Relaxed structures: Rb2AgYF6

In Rb2AgYF6, every Y atom was replaced by Lu or Bi. Each began in the structure of Rb2AgYF6, and the atoms and the lattice relaxed within its symmetry.

Rb2AgYF6 (Fm-3m), unstable to distortion according to a learned potential, relaxed in SCAN+rVV10 (VASP):
{"group": "Fm-3m", "cell": {"a": 9.03}, "sites": [["Ag", "4a", 0, 0, 0], ["F", "24e", 0, 0, 0.2624], ["Rb", "8c", 0.25, 0.25, 0.25], ["Y", "4b", 0, 0, 0.5]]}

Rb2AgLuF6 (Fm-3m), unstable to distortion according to a learned potential, relaxed in PBEsol (GPAW):
{"group": "Fm-3m", "cell": {"a": 9.012}, "sites": [["Ag", "4a", 0, 0, 0], ["F", "24e", 0, 0, 0.2652], ["Lu", "4b", 0, 0, 0.5], ["Rb", "8c", 0.25, 0.25, 0.25]]}

Rb2AgLuF6 (Fm-3m), unstable to distortion according to a learned potential, relaxed in r2SCAN (VASP):
{"group": "Fm-3m", "cell": {"a": 9.034}, "sites": [["Ag", "4a", 0, 0, 0], ["F", "24e", 0, 0, 0.265], ["Lu", "4b", 0, 0, 0.5], ["Rb", "8c", 0.25, 0.25, 0.25]]}

Rb2AgLuF6 (Fm-3m), unstable to distortion according to a learned potential, relaxed in SCAN+rVV10 (VASP):
{"group": "Fm-3m", "cell": {"a": 8.961}, "sites": [["Ag", "4a", 0, 0, 0], ["F", "24e", 0, 0, 0.2646], ["Lu", "4b", 0, 0, 0.5], ["Rb", "8c", 0.25, 0.25, 0.25]]}

Rb2AgBiF6 (Fm-3m), unstable to distortion according to a learned potential, relaxed in HSE06 (VASP):
{"group": "Fm-3m", "cell": {"a": 9.346}, "sites": [["Ag", "4a", 0, 0, 0], ["Bi", "4b", 0, 0, 0.5], ["F", "24e", 0, 0, 0.2597], ["Rb", "8c", 0.25, 0.25, 0.25]]}

Rb2AgBiF6 (Fm-3m), unstable to distortion according to a learned potential, relaxed in PBEsol (GPAW):
{"group": "Fm-3m", "cell": {"a": 9.229}, "sites": [["Ag", "4a", 0, 0, 0], ["Bi", "4b", 0, 0, 0.5], ["F", "24e", 0, 0, 0.2571], ["Rb", "8c", 0.25, 0.25, 0.25]]}

Rb2AgBiF6 (Fm-3m), unstable to distortion according to a learned potential, relaxed in r2SCAN (VASP):
{"group": "Fm-3m", "cell": {"a": 9.253}, "sites": [["Ag", "4a", 0, 0, 0], ["Bi", "4b", 0, 0, 0.5], ["F", "24e", 0, 0, 0.2571], ["Rb", "8c", 0.25, 0.25, 0.25]]}

Rb2AgBiF6 (Fm-3m), unstable to distortion according to a learned potential, relaxed in SCAN+rVV10 (VASP):
{"group": "Fm-3m", "cell": {"a": 9.178}, "sites": [["Ag", "4a", 0, 0, 0], ["Bi", "4b", 0, 0, 0.5], ["F", "24e", 0, 0, 0.2559], ["Rb", "8c", 0.25, 0.25, 0.25]]}

Rb2AgBiF6 (Fm-3m), held on the lattice of Rb2AgYF6, relaxed in HSE06 (VASP):
{"group": "Fm-3m", "cell": {"a": 9.186}, "sites": [["Ag", "4a", 0, 0, 0], ["Bi", "4b", 0, 0, 0.5], ["F", "24e", 0, 0, 0.2576], ["Rb", "8c", 0.25, 0.25, 0.25]]}

Rb2AgBiF6 (Fm-3m), held on the lattice of Rb2AgYF6, relaxed in PBEsol (GPAW):
{"group": "Fm-3m", "cell": {"a": 9.062}, "sites": [["Ag", "4a", 0, 0, 0], ["Bi", "4b", 0, 0, 0.5], ["F", "24e", 0, 0, 0.255], ["Rb", "8c", 0.25, 0.25, 0.25]]}

Rb2AgBiF6 (Fm-3m), held on the lattice of Rb2AgYF6, relaxed in r2SCAN (VASP):
{"group": "Fm-3m", "cell": {"a": 9.099}, "sites": [["Ag", "4a", 0, 0, 0], ["Bi", "4b", 0, 0, 0.5], ["F", "24e", 0, 0, 0.2553], ["Rb", "8c", 0.25, 0.25, 0.25]]}

Rb2AgBiF6 (Fm-3m), held on the lattice of Rb2AgYF6, relaxed in SCAN+rVV10 (VASP):
{"group": "Fm-3m", "cell": {"a": 9.03}, "sites": [["Ag", "4a", 0, 0, 0], ["Bi", "4b", 0, 0, 0.5], ["F", "24e", 0, 0, 0.2542], ["Rb", "8c", 0.25, 0.25, 0.25]]}
